Relaxed structures: I4/mmm Na2HgO2(001) on P-1 HfZrO4(101) [baddeleyite (-101)]

6 cells of Na2HgO2(001) on 2 of HfZrO4(101), with [010] along [10-1]; the film is strained by +3.4% and +0.6% in the plane and −0.3% along its normal. The learned potential PET-MAD placed the film on the substrate, for up to three pairs of terminations. DFT then relaxed up to 6 Å on each side of the interface, with the rest of the substrate held and the rest of the film rigid, and the same atoms of each slab alone.

The interface (20 Hf, 18 Hg, 36 Na, 116 O and 20 Zr atoms), relaxed in r2SCAN+rVV10:
210
Lattice="0.001 6.738 0 -10.3872 0 0 0 0 53.76" pbc="T T F"
O -5.539 0.855 7.428
O -0.345 0.855 7.428
O -6.368 3.836 8.35
O -1.175 3.836 8.35
Zr -5.311 5.802 8.372
Zr -0.117 5.802 8.372
O -9.09 4.189 8.566
O -3.897 4.189 8.566
Zr -10.237 2.324 8.751
Zr -5.044 2.324 8.751
O -9.373 0.339 9.416
O -4.179 0.339 9.416
O -6.825 6.022 9.605
O -1.632 6.022 9.605
Hf -7.577 4.038 10.048
Hf -2.383 4.038 10.048
O -6.472 2.04 10.257
O -1.278 2.04 10.257
O -8.978 2.516 10.586
O -3.784 2.516 10.586
Hf -7.94 0.568 10.799
Hf -2.746 0.568 10.799
O -8.601 5.343 11.326
O -3.408 5.343 11.326
O -6.024 4.213 11.517
O -0.831 4.213 11.517
Zr -5.363 2.322 12.183
Zr -0.17 2.322 12.183
O -6.402 0.323 12.333
O -1.208 0.323 12.333
O -9.065 0.786 12.582
O -3.871 0.786 12.582
Zr -10.119 5.521 12.687
Zr -4.926 5.521 12.687
O -9.47 3.595 13.359
O -4.277 3.595 13.359
O -6.883 2.486 13.55
O -1.69 2.486 13.55
Hf -7.534 0.533 14.161
Hf -2.34 0.533 14.161
O -6.498 5.287 14.309
O -1.305 5.287 14.309
O -8.991 5.774 14.564
O -3.798 5.774 14.564
Hf -7.957 3.79 14.712
Hf -2.764 3.79 14.712
O -8.608 1.837 15.323
O -3.414 1.837 15.323
O -6.02 0.728 15.514
O -0.827 0.728 15.514
Zr -5.374 5.521 16.159
Zr -0.18 5.521 16.159
O -6.427 3.54 16.299
O -1.234 3.54 16.299
O -9.076 4.016 16.542
O -3.882 4.016 16.542
Zr -10.129 2.035 16.682
Zr -4.936 2.035 16.682
O -9.484 0.089 17.327
O -4.29 0.089 17.327
O -6.896 5.718 17.518
O -1.702 5.718 17.518
Hf -7.546 3.766 18.129
Hf -2.352 3.766 18.129
O -6.512 1.782 18.277
O -1.318 1.782 18.277
O -9.005 2.268 18.532
O -3.811 2.268 18.532
Hf -7.97 0.285 18.68
Hf -2.777 0.285 18.68
O -8.62 5.07 19.292
O -3.426 5.07 19.292
O -6.033 3.961 19.482
O -0.839 3.961 19.482
Zr -5.387 2.016 20.128
Zr -0.193 2.016 20.128
O -6.441 0.034 20.267
O -1.247 0.034 20.267
O -9.089 0.511 20.51
O -3.895 0.511 20.51
Zr -10.142 5.267 20.65
Zr -4.948 5.267 20.65
O -9.496 3.322 21.295
O -4.302 3.322 21.295
O -6.909 2.213 21.486
O -1.715 2.213 21.486
Hf -7.572 0.275 22.11
Hf -2.381 0.276 22.132
O -6.512 5.021 22.262
O -1.319 5.042 22.259
O -9.013 5.498 22.489
O -3.835 5.496 22.51
Hf -2.788 3.507 22.612
Hf -7.99 3.508 22.666
O -8.69 1.598 23.199
O -3.493 1.593 23.235
O -6.144 0.399 23.592
O -0.952 0.444 23.594
Zr -5.408 5.237 24.11
Zr -0.157 5.269 24.096
O -1.247 3.311 24.196
O -6.462 3.338 24.282
O -9.081 3.742 24.516
O -3.892 3.739 24.487
Zr -10.127 1.762 24.697
Zr -5.019 1.756 24.721
O -9.282 6.594 25.063
O -4.098 6.526 25.157
O -1.351 5.415 25.772
Hf -2.457 3.426 25.903
O -6.49 5.362 25.898
O -6.483 1.507 26.158
Hf -7.659 3.497 26.236
O -1.338 1.653 26.32
O -8.983 1.931 26.437
O -3.803 1.959 26.466
Hf -7.918 0.017 26.569
Hf -2.795 6.721 26.597
O -8.734 4.956 27.024
O -3.235 4.776 27.132
Na -0.223 5.105 27.853
Na -5.327 4.952 27.951
Na -5.522 1.746 28.129
Na -10.182 1.714 28.195
O -7.016 3.378 28.209
O -4.074 0.1 28.634
O -7.739 0.354 28.623
Na -2.638 2 28.695
O -1.237 0.074 28.841
O -0.926 3.413 29.066
O -4.289 3.333 29.248
Na -2.68 4.928 29.154
Hg -7.53 3.523 30.134
Hg -7.802 0.188 30.603
Hg -4.27 0.177 30.636
Hg -0.996 0.12 30.813
Hg -0.794 3.469 31.011
Hg -4.397 3.443 31.156
O -7.836 3.541 32.124
O -7.811 0.153 32.602
O -4.367 0.201 32.623
O -0.855 0.169 32.785
O -0.826 3.534 32.966
Na -9.489 5.217 33.034
Na -6.114 5.244 33.041
Na -9.494 1.83 33.055
Na -6.127 1.832 33.072
O -4.418 3.573 33.086
Na -2.607 1.853 33.216
Na -2.615 5.215 33.213
Na -7.803 0.164 35.121
Na -4.341 0.164 35.121
Na -0.878 0.164 35.121
Na -7.803 3.533 35.121
Na -4.34 3.533 35.121
Na -0.878 3.533 35.121
O -9.534 1.848 35.484
O -6.072 1.848 35.484
O -2.61 1.848 35.484
O -9.534 5.217 35.484
O -6.071 5.217 35.484
O -2.609 5.217 35.484
Hg -9.534 1.848 37.478
Hg -6.072 1.848 37.478
Hg -2.609 1.848 37.478
Hg -9.534 5.217 37.478
Hg -6.071 5.217 37.478
Hg -2.609 5.217 37.478
O -9.534 1.848 39.472
O -6.072 1.848 39.472
O -2.609 1.848 39.472
O -9.534 5.217 39.472
O -6.071 5.217 39.472
O -2.609 5.217 39.472
Na -7.803 0.164 39.837
Na -4.341 0.164 39.837
Na -0.878 0.164 39.837
Na -7.803 3.533 39.837
Na -4.34 3.533 39.837
Na -0.878 3.533 39.837
Na -9.534 1.848 41.758
Na -6.072 1.848 41.758
Na -2.609 1.848 41.758
Na -9.534 5.217 41.758
Na -6.071 5.217 41.758
Na -2.609 5.217 41.758
O -7.805 0.164 42.111
O -4.343 0.164 42.111
O -0.88 0.164 42.111
O -7.805 3.533 42.111
O -4.342 3.533 42.111
O -0.88 3.533 42.111
Hg -7.799 0.164 44.091
Hg -4.336 0.164 44.091
Hg -0.874 0.164 44.091
Hg -7.798 3.533 44.091
Hg -4.336 3.533 44.091
Hg -0.874 3.533 44.091
O -7.79 0.165 46.081
O -4.327 0.165 46.081
O -0.865 0.165 46.081
O -7.789 3.534 46.081
O -4.327 3.534 46.081
O -0.865 3.534 46.081
Na -9.525 1.849 46.383
Na -6.063 1.849 46.383
Na -2.6 1.849 46.383
Na -9.524 5.218 46.383
Na -6.062 5.218 46.383
Na -2.6 5.218 46.383

The strained slab of I4/mmm Na2HgO2(001) alone (18 Hg, 36 Na and 36 O atoms), relaxed in r2SCAN+rVV10:
90
Lattice="0.001 6.738 0 -10.3872 0 0 0 0 32" pbc="T T F"
Na -9.52 1.849 7.089
Na -6.058 1.849 7.089
Na -2.596 1.849 7.089
Na -9.52 5.218 7.089
Na -6.058 5.217 7.089
Na -2.595 5.218 7.089
O -7.787 0.165 7.397
O -4.324 0.165 7.397
O -0.862 0.166 7.397
O -7.787 3.534 7.396
O -4.324 3.534 7.397
O -0.862 3.534 7.396
Hg -7.797 0.163 9.377
Hg -4.334 0.163 9.377
Hg -0.872 0.162 9.377
Hg -7.796 3.532 9.377
Hg -4.334 3.531 9.378
Hg -0.872 3.531 9.377
O -7.807 0.16 11.353
O -4.345 0.16 11.353
O -0.883 0.158 11.353
O -7.807 3.529 11.353
O -4.345 3.529 11.353
O -0.882 3.527 11.353
Na -9.538 1.843 11.719
Na -6.075 1.844 11.719
Na -2.612 1.842 11.719
Na -9.537 5.212 11.719
Na -6.075 5.213 11.719
Na -2.613 5.211 11.719
Na -7.808 0.16 13.644
Na -4.346 0.16 13.644
Na -0.883 0.16 13.644
Na -7.807 3.529 13.644
Na -4.345 3.529 13.644
Na -0.883 3.529 13.644
O -9.539 1.845 14.008
O -6.077 1.845 14.008
O -2.614 1.845 14.008
O -9.538 5.214 14.008
O -6.076 5.214 14.008
O -2.614 5.214 14.008
Hg -9.539 1.845 16.002
Hg -6.076 1.845 16.002
Hg -2.614 1.845 16.002
Hg -9.538 5.214 16.002
Hg -6.076 5.214 16.002
Hg -2.614 5.214 16.002
O -9.539 1.845 17.996
O -6.076 1.845 17.996
O -2.614 1.845 17.996
O -9.538 5.214 17.996
O -6.076 5.214 17.996
O -2.614 5.214 17.996
Na -7.808 0.16 18.36
Na -4.345 0.16 18.36
Na -0.883 0.16 18.36
Na -7.807 3.529 18.36
Na -4.345 3.529 18.36
Na -0.883 3.529 18.36
Na -9.539 1.845 20.281
Na -6.076 1.845 20.281
Na -2.614 1.845 20.281
Na -9.538 5.213 20.281
Na -6.076 5.213 20.281
Na -2.614 5.213 20.281
O -7.81 0.16 20.634
O -4.347 0.16 20.634
O -0.885 0.16 20.634
O -7.809 3.529 20.634
O -4.347 3.529 20.634
O -0.885 3.529 20.634
Hg -7.804 0.161 22.615
Hg -4.341 0.161 22.615
Hg -0.879 0.161 22.615
Hg -7.803 3.53 22.615
Hg -4.341 3.53 22.615
Hg -0.878 3.53 22.615
O -7.795 0.161 24.605
O -4.332 0.161 24.605
O -0.87 0.161 24.605
O -7.794 3.53 24.605
O -4.332 3.53 24.605
O -0.869 3.53 24.605
Na -9.53 1.845 24.907
Na -6.067 1.845 24.907
Na -2.605 1.845 24.907
Na -9.529 5.214 24.907
Na -6.067 5.214 24.907
Na -2.604 5.214 24.907

The interface (20 Hf, 18 Hg, 36 Na, 116 O and 20 Zr atoms), relaxed in r2SCAN+rVV10:
210
Lattice="0.001 6.738 0 -10.3872 0 0 0 0 53.76" pbc="T T F"
O -7.329 5.844 7.434
O -2.135 5.844 7.434
O -6.52 2.094 8.335
O -1.327 2.094 8.335
Hf -7.571 4.057 8.361
Hf -2.377 4.057 8.361
O -8.968 2.438 8.54
O -3.774 2.438 8.54
Hf -7.829 0.579 8.743
Hf -2.635 0.579 8.743
O -8.725 5.322 9.374
O -3.531 5.322 9.374
O -6.083 4.267 9.603
O -0.889 4.267 9.603
Zr -5.305 2.293 10.037
Zr -0.112 2.293 10.037
O -6.433 0.296 10.247
O -1.24 0.296 10.247
O -9.071 0.764 10.564
O -3.878 0.764 10.564
Zr -10.131 5.556 10.787
Zr -4.938 5.556 10.787
O -9.462 3.598 11.323
O -4.268 3.598 11.323
O -6.862 2.464 11.527
O -1.668 2.464 11.527
Hf -7.533 0.568 12.153
Hf -2.339 0.568 12.153
O -6.511 5.305 12.315
O -1.318 5.305 12.315
O -8.998 5.781 12.58
O -3.805 5.781 12.58
Hf -7.953 3.766 12.685
Hf -2.759 3.766 12.685
O -8.608 1.837 13.327
O -3.414 1.837 13.327
O -6.02 0.728 13.518
O -0.827 0.728 13.518
Zr -5.374 5.521 14.163
Zr -0.18 5.521 14.163
O -6.427 3.54 14.303
O -1.234 3.54 14.303
O -9.076 4.016 14.546
O -3.882 4.016 14.546
Zr -10.129 2.035 14.685
Zr -4.936 2.035 14.685
O -9.484 0.089 15.331
O -4.29 0.089 15.331
O -6.896 5.718 15.521
O -1.702 5.718 15.521
Hf -7.546 3.766 16.133
Hf -2.352 3.766 16.133
O -6.512 1.782 16.281
O -1.318 1.782 16.281
O -9.005 2.268 16.536
O -3.811 2.268 16.536
Hf -7.97 0.285 16.683
Hf -2.777 0.285 16.683
O -8.62 5.07 17.295
O -3.426 5.07 17.295
O -6.033 3.961 17.486
O -0.839 3.961 17.486
Zr -5.387 2.016 18.131
Zr -0.193 2.016 18.131
O -6.441 0.034 18.271
O -1.247 0.034 18.271
O -9.089 0.511 18.514
O -3.895 0.511 18.514
Zr -10.142 5.267 18.653
Zr -4.948 5.267 18.653
O -9.496 3.322 19.299
O -4.302 3.322 19.299
O -6.909 2.213 19.489
O -1.715 2.213 19.489
Hf -7.559 0.261 20.101
Hf -2.366 0.261 20.101
O -6.524 5.015 20.249
O -1.331 5.015 20.249
O -9.017 5.501 20.504
O -3.823 5.501 20.504
Hf -7.983 3.517 20.651
Hf -2.789 3.517 20.651
O -8.633 1.565 21.263
O -3.44 1.565 21.263
O -6.046 0.456 21.454
O -0.852 0.456 21.454
Zr -5.38 5.263 22.13
Zr -0.194 5.264 22.11
O -6.461 3.298 22.253
O -1.268 3.28 22.263
O -9.112 3.741 22.468
O -3.903 3.736 22.49
Zr -10.151 1.756 22.636
Zr -4.962 1.755 22.585
O -9.444 6.588 23.188
O -4.255 6.59 23.229
O -6.806 5.428 23.612
O -1.629 5.391 23.61
Hf -7.624 3.514 24.073
Hf -2.368 3.481 24.1
O -6.539 1.558 24.177
O -1.339 1.572 24.261
O -9.058 1.997 24.498
O -3.866 1.995 24.492
Hf -8.024 0.015 24.687
Hf -2.753 0.005 24.721
O -8.865 4.843 25.035
O -3.685 4.778 25.105
O -6.467 3.633 25.763
Zr -5.338 1.683 25.909
O -1.308 3.608 25.874
Zr -0.131 1.743 26.233
O -1.319 6.505 26.172
O -6.479 6.642 26.277
O -9.172 0.181 26.403
O -3.986 0.185 26.46
Zr -5.017 4.972 26.531
Zr -10.238 5.012 26.551
O -9.434 3.205 27.005
O -4.517 3.068 27.105
Na -7.574 3.364 27.884
Na -2.428 3.219 27.973
O -0.729 1.629 28.241
Na -7.986 6.712 28.191
Na -2.238 6.732 28.164
O -10.333 5.359 28.628
Na -5.085 0.206 28.729
O -6.511 5.072 28.813
O -3.609 5.066 28.768
O -6.799 1.66 29.038
Na -5.053 3.207 29.142
O -3.473 1.601 29.233
Hg -0.227 1.766 30.17
Hg -10.319 5.178 30.61
Hg -6.752 5.106 30.791
Hg -3.444 5.143 30.753
Hg -6.938 1.711 30.989
Hg -3.361 1.685 31.144
O -10.305 1.778 32.156
O -10.334 5.128 32.605
O -3.384 5.165 32.737
O -6.899 5.144 32.762
O -6.923 1.77 32.946
Na -8.648 3.453 33.034
Na -8.647 0.074 33.055
Na -1.636 0.065 33.098
O -3.341 1.797 33.076
Na -1.641 3.474 33.069
Na -5.14 0.087 33.224
Na -5.135 3.45 33.221
Na -10.336 1.768 35.119
Na -6.874 1.768 35.119
Na -3.412 1.768 35.119
Na -10.336 5.137 35.119
Na -6.874 5.137 35.119
Na -3.411 5.137 35.119
O -8.606 0.084 35.483
O -5.143 0.084 35.483
O -1.681 0.084 35.483
O -8.605 3.453 35.483
O -5.143 3.453 35.483
O -1.68 3.453 35.483
Hg -8.606 0.084 37.477
Hg -5.143 0.084 37.477
Hg -1.681 0.084 37.477
Hg -8.605 3.453 37.477
Hg -5.143 3.453 37.477
Hg -1.68 3.453 37.477
O -8.605 0.084 39.471
O -5.143 0.084 39.471
O -1.681 0.084 39.471
O -8.605 3.453 39.471
O -5.143 3.453 39.471
O -1.68 3.453 39.471
Na -10.336 1.768 39.835
Na -6.874 1.768 39.835
Na -3.412 1.768 39.835
Na -10.336 5.137 39.835
Na -6.873 5.137 39.835
Na -3.411 5.137 39.835
Na -8.605 0.084 41.757
Na -5.143 0.084 41.757
Na -1.681 0.084 41.757
Na -8.605 3.453 41.757
Na -5.143 3.453 41.757
Na -1.68 3.453 41.757
O -10.338 1.769 42.109
O -6.876 1.769 42.109
O -3.414 1.769 42.109
O -10.338 5.138 42.109
O -6.875 5.138 42.109
O -3.413 5.138 42.109
Hg -10.332 1.769 44.09
Hg -6.87 1.769 44.09
Hg -3.407 1.769 44.09
Hg -10.332 5.138 44.09
Hg -6.869 5.138 44.09
Hg -3.407 5.138 44.09
O -10.323 1.769 46.08
O -6.861 1.769 46.08
O -3.398 1.769 46.08
O -10.323 5.138 46.08
O -6.86 5.138 46.08
O -3.398 5.138 46.08
Na -8.596 0.084 46.382
Na -5.134 0.084 46.382
Na -1.672 0.084 46.382
Na -8.596 3.453 46.382
Na -5.133 3.453 46.382
Na -1.671 3.453 46.382
